Relaxed surfaces of In2Ba3YO4 (P21/m)

Miller indices refer to the conventional cell with roughly a = 4.4 Å, b = 4.3 Å, c = 23.9 Å, beta = 89.6°. A slab's termination, or an adsorbate's site, needn't be the most stable one. Unless it was free, the lattice is the bulk crystal's, which may come from another functional.

A (001) slab (6 Ba, 4 In, 8 O and 2 Y atoms), relaxed in r2SCAN:
20
Lattice="4.3429 0 0 0 4.402 0 0 0 37.1871" pbc="T T F"
Ba 3.257 2.99 8.002
O 1.086 1.614 8.238
O 3.257 3.433 10.389
Ba 1.086 1.031 10.665
Y 3.257 3.301 12.549
O 3.257 1.103 12.854
O 1.086 3.289 12.924
Ba 1.086 1.102 14.528
In 3.257 3.302 16.483
In 3.257 1.1 18.555
In 1.086 3.301 18.633
In 1.086 1.1 20.704
Ba 3.257 3.3 22.659
O 3.257 1.113 24.263
O 1.086 3.299 24.333
Y 1.086 1.1 24.638
Ba 3.257 3.371 26.523
O 1.086 0.969 26.799
O 3.257 2.788 28.949
Ba 1.086 1.412 29.185

A (001) slab with Ba2O2 beyond the crystal's formula (8 Ba, 4 In, 10 O and 2 Y atoms), relaxed in r2SCAN:
24
Lattice="4.3429 0 0 0 4.402 0 0 0 42.5024" pbc="T T F"
Ba 1.086 1.451 8.23
O 3.257 2.733 8.341
Ba 3.257 3.769 10.647
O 1.086 0.901 10.693
O 3.257 3.03 13.077
Ba 1.086 1.32 13.294
Y 3.257 3.315 15.22
O 3.257 1.104 15.546
O 1.086 3.299 15.558
Ba 1.086 1.1 17.185
In 3.257 3.301 19.141
In 3.257 1.1 21.215
In 1.086 3.302 21.288
In 1.086 1.101 23.362
Ba 3.257 3.302 25.318
O 3.257 1.103 26.945
O 1.086 3.298 26.957
Y 1.086 1.087 27.283
Ba 3.257 3.082 29.209
O 1.086 1.372 29.425
O 3.257 3.501 31.809
Ba 1.086 0.633 31.856
O 1.086 1.669 34.162
Ba 3.257 2.951 34.272

A (001) slab with Ba2O2 beyond the crystal's formula (14 Ba, 8 In, 18 O and 4 Y atoms), relaxed in r2SCAN:
44
Lattice="4.402 0 0 0 8.6859 0 0 0 42.5024" pbc="T T F"
Ba 1.075 2.964 8.291
O 3.274 1.97 8.577
Ba 3.441 0.456 10.538
O 1.044 3.993 10.565
Ba 3.169 5.424 10.594
O 1.324 7.669 10.91
O 3.322 1.441 12.917
Ba 1.075 3.231 12.996
O 3.265 5.326 13.023
Ba 1.135 7.469 13.378
Y 3.305 1.149 15.051
Y 3.299 5.351 15.174
O 3.294 7.598 15.308
O 1.103 1.059 15.417
O 1.097 5.416 15.495
O 3.304 3.234 15.723
Ba 1.098 7.62 17.043
Ba 1.102 3.218 17.175
In 3.301 0.96 19.095
In 3.301 5.532 19.142
In 1.1 1.083 21.152
In 3.302 3.252 21.193
In 1.1 5.434 21.309
In 3.302 7.603 21.351
In 1.101 3.154 23.361
In 1.101 7.726 23.407
Ba 3.3 5.468 25.327
Ba 3.303 1.066 25.46
O 1.098 5.452 26.78
O 3.305 3.27 27.007
O 3.299 7.627 27.086
O 1.108 1.088 27.195
Y 1.103 3.335 27.329
Y 1.097 7.537 27.452
Ba 3.267 1.217 29.124
O 1.137 3.36 29.48
Ba 3.327 5.455 29.506
O 1.08 7.245 29.585
O 3.078 1.017 31.592
Ba 1.233 3.262 31.909
O 3.358 4.693 31.937
Ba 0.961 8.23 31.964
O 1.128 6.716 33.925
Ba 3.327 5.722 34.211

A (001) slab with In4 beyond the crystal's formula (12 Ba, 12 In, 16 O and 4 Y atoms), relaxed in r2SCAN:
44
Lattice="4.3429 0 0 0 8.804 0 0 0 43.923" pbc="T T F"
In 1.086 6.853 8.63
In 3.257 4.931 9.795
In 1.086 3.129 10.449
In 3.257 7.827 10.574
In 1.086 0.582 11.837
In 1.086 5.83 11.962
Ba 3.257 3.264 13.927
Ba 3.257 7.632 14.246
O 1.086 3.253 15.466
O 3.257 1.055 15.718
O 3.257 5.439 15.724
Y 1.086 1.129 16.053
Y 1.086 5.373 16.112
O 1.086 7.647 16.065
Ba 3.257 7.82 17.911
Ba 3.257 3.275 18.076
O 1.086 1.173 18.202
O 1.086 5.015 18.229
O 3.257 7.352 20.484
Ba 1.086 5.77 20.645
Ba 1.086 1.314 20.724
O 3.257 2.852 20.651
Ba 3.257 7.688 23.199
Ba 3.257 3.231 23.278
O 1.086 6.15 23.272
O 1.086 1.65 23.439
O 3.257 3.987 25.694
O 3.257 7.829 25.721
Ba 1.086 5.727 25.847
Ba 1.086 1.182 26.012
Y 3.257 3.629 27.811
O 3.257 1.355 27.858
Y 3.257 7.873 27.87
O 1.086 3.563 28.199
O 1.086 7.947 28.205
O 3.257 5.749 28.457
Ba 1.086 1.37 29.677
Ba 1.086 5.738 29.996
In 3.257 3.172 31.961
In 3.257 8.42 32.086
In 1.086 1.175 33.349
In 3.257 5.873 33.474
In 1.086 4.07 34.128
In 3.257 2.149 35.293

A (001) slab with Ba10Y4O16 beyond the crystal's formula (22 Ba, 8 In, 32 O and 8 Y atoms), relaxed in r2SCAN:
70
Lattice="4.3429 0 0 0 8.804 0 0 0 55.4447" pbc="T T F"
Ba 3.257 7.433 7.925
O 1.086 7.412 9.057
O 3.257 0.624 9.485
O 3.257 5.401 9.466
Y 1.086 5.192 9.841
Y 1.086 0.814 9.892
O 1.086 3.003 10.222
Ba 3.257 3.071 11.628
Ba 3.257 7.394 11.836
O 1.086 5.562 11.929
O 1.086 0.364 11.966
O 3.257 2.641 14.288
Ba 1.086 1.078 14.391
Ba 1.086 5.412 14.445
O 3.257 6.945 14.432
Ba 3.257 2.982 16.956
Ba 3.257 7.336 17.001
O 1.086 1.433 17.084
O 1.086 5.767 17.171
O 3.257 3.408 19.475
O 3.257 8.013 19.469
Ba 1.086 0.971 19.628
Ba 1.086 5.301 19.706
Y 3.257 3.266 21.623
Y 3.257 7.718 21.596
O 3.257 5.499 21.859
O 3.257 1.095 22.04
O 1.086 3.302 21.994
O 1.086 7.695 21.99
Ba 1.086 5.509 23.547
Ba 1.086 1.089 23.611
In 3.257 3.347 25.603
In 3.257 7.654 25.581
In 3.257 1.098 27.676
In 3.257 5.504 27.743
In 1.086 7.702 27.702
In 1.086 3.304 27.769
In 1.086 1.055 29.842
In 1.086 5.552 29.864
Ba 3.257 3.313 31.834
Ba 3.257 7.697 31.898
O 1.086 3.307 33.405
O 3.257 1.1 33.451
O 3.257 5.511 33.455
O 1.086 7.707 33.585
Y 1.086 1.136 33.821
Y 1.086 5.488 33.849
Ba 3.257 7.905 35.738
Ba 3.257 3.431 35.816
O 1.086 0.994 35.97
O 1.086 5.193 35.976
O 3.257 7.439 38.274
O 3.257 2.969 38.361
Ba 1.086 5.87 38.444
Ba 1.086 1.42 38.488
O 1.086 6.261 41.013
Ba 3.257 7.794 40.999
Ba 3.257 3.324 41.053
O 1.086 1.761 41.156
O 3.257 4.038 43.478
O 3.257 7.644 43.516
Ba 1.086 5.812 43.609
Ba 1.086 1.331 43.817
O 3.257 1.399 45.223
Y 3.257 3.588 45.553
Y 3.257 8.014 45.604
O 1.086 3.778 45.96
O 1.086 7.805 45.979
O 3.257 5.794 46.388
Ba 1.086 5.773 47.52

A (001) slab with In8 beyond the crystal's formula (12 Ba, 16 In, 16 O and 4 Y atoms), relaxed in r2SCAN:
48
Lattice="4.402 0 0 0 8.6859 0 0 0 43.923" pbc="T T F"
In 3.273 6.862 7.23
In 3.271 1.072 8.217
In 1.071 5.853 9.189
In 3.273 3.66 9.603
In 1.071 1.205 10.396
In 3.272 7.663 10.417
In 1.072 3.984 11.694
In 1.071 7.158 12.245
Ba 3.272 1.099 13.88
Ba 3.272 5.389 14.243
O 1.074 1.088 15.353
O 3.273 3.216 15.724
O 3.27 7.586 15.817
O 1.086 5.398 16.035
Y 1.07 7.669 16.02
Y 1.071 3.157 16.113
Ba 3.28 5.57 17.902
Ba 3.299 1.051 18.066
O 1.033 2.826 18.209
O 1.029 7.751 18.192
O 2.892 5.469 20.502
O 2.935 1.056 20.637
Ba 1.349 3.263 20.665
Ba 1.3 7.619 20.709
Ba 3.3 5.41 23.214
Ba 3.251 1.08 23.258
O 1.665 3.287 23.287
O 1.708 7.56 23.421
O 3.567 1.517 25.714
O 3.571 5.278 25.731
Ba 1.301 3.292 25.857
Ba 1.32 7.459 26.021
Y 3.529 1.186 27.81
Y 3.53 5.36 27.903
O 3.514 7.63 27.888
O 1.33 5.443 28.106
O 1.327 1.127 28.199
O 3.526 3.255 28.57
Ba 1.328 7.639 29.68
Ba 1.328 3.244 30.043
In 3.529 5.871 31.678
In 3.528 0.359 32.229
In 3.529 3.138 33.527
In 1.328 5.366 33.506
In 1.327 0.683 34.32
In 3.529 7.175 34.735
In 1.329 3.271 35.706
In 1.327 6.167 36.693

A (001) slab with In6 beyond the crystal's formula (12 Ba, 14 In, 16 O and 4 Y atoms), relaxed in r2SCAN:
46
Lattice="4.402 0 0 0 8.6859 0 0 0 43.923" pbc="T T F"
In 1.062 4.907 8.538
In 3.261 7.937 9.061
In 3.262 2.768 9.17
In 1.061 1.043 10.312
In 3.263 5.446 10.754
In 1.062 3.64 11.863
In 1.062 7.22 11.935
Ba 3.262 1.102 13.877
Ba 3.263 5.434 14.277
O 1.063 1.101 15.385
O 3.263 3.247 15.784
O 3.261 7.629 15.781
O 1.076 5.434 15.993
Y 1.062 3.183 16.083
Y 1.061 7.693 16.052
Ba 3.283 5.443 17.914
Ba 3.302 1.085 18.044
O 1.007 3.012 18.219
O 1.002 7.868 18.189
O 2.878 5.429 20.499
O 2.933 1.089 20.618
Ba 1.337 3.239 20.699
Ba 1.31 7.617 20.677
Ba 3.29 1.069 23.246
Ba 3.263 5.447 23.224
O 1.667 7.597 23.305
O 1.722 3.257 23.424
O 3.598 0.818 25.734
O 3.593 5.673 25.704
Ba 1.298 7.601 25.879
Ba 1.317 3.243 26.009
Y 3.538 5.503 27.84
Y 3.539 0.993 27.871
O 3.524 3.252 27.93
O 1.339 1.057 28.142
O 1.337 5.439 28.139
O 3.537 7.584 28.538
Ba 1.337 3.252 29.646
Ba 1.338 7.584 30.046
In 3.538 1.466 31.988
In 3.538 5.046 32.06
In 1.337 3.24 33.169
In 3.539 7.643 33.611
In 1.338 5.918 34.753
In 1.339 0.749 34.862
In 3.538 3.779 35.385

A (001) slab with Ba2In8 beyond the crystal's formula (14 Ba, 16 In, 16 O and 4 Y atoms), relaxed in r2SCAN:
50
Lattice="4.402 0 0 0 8.6859 0 0 0 47.8522" pbc="T T F"
Ba 1.014 3.258 9.022
In 3.215 0.526 9.693
In 3.215 5.998 9.683
In 1.014 1.019 11.943
In 3.215 3.257 11.944
In 1.014 5.497 11.927
In 3.215 7.601 12.279
In 1.014 3.266 14.041
In 1.014 7.589 14.201
Ba 3.215 1.102 16.063
Ba 3.214 5.409 16.074
O 1.016 1.089 17.67
O 3.216 3.255 17.729
O 1.016 5.422 17.696
O 3.217 7.598 17.731
Y 1.023 7.601 18.026
Y 1.021 3.253 18.056
Ba 3.369 5.442 19.948
Ba 3.366 1.071 19.954
O 0.797 3.244 20.196
O 0.816 7.609 20.179
O 2.912 1.077 22.522
O 2.91 5.437 22.518
Ba 1.359 3.255 22.65
Ba 1.339 7.602 22.651
Ba 3.261 1.084 25.201
Ba 3.241 5.431 25.202
O 1.69 3.249 25.334
O 1.688 7.609 25.33
O 3.784 1.077 27.673
O 3.803 5.442 27.656
Ba 1.231 3.244 27.904
Ba 1.234 7.615 27.898
Y 3.576 1.084 29.826
Y 3.579 5.433 29.796
O 1.383 1.088 30.121
O 1.384 5.431 30.123
O 3.584 3.264 30.156
O 3.584 7.597 30.182
Ba 1.386 3.276 31.778
Ba 1.385 7.584 31.789
In 3.586 1.097 33.651
In 3.586 5.42 33.811
In 1.385 1.085 35.573
In 3.586 3.189 35.925
In 1.385 5.429 35.908
In 3.586 7.666 35.909
In 1.385 2.688 38.169
In 1.385 8.16 38.159
Ba 3.586 5.428 38.831
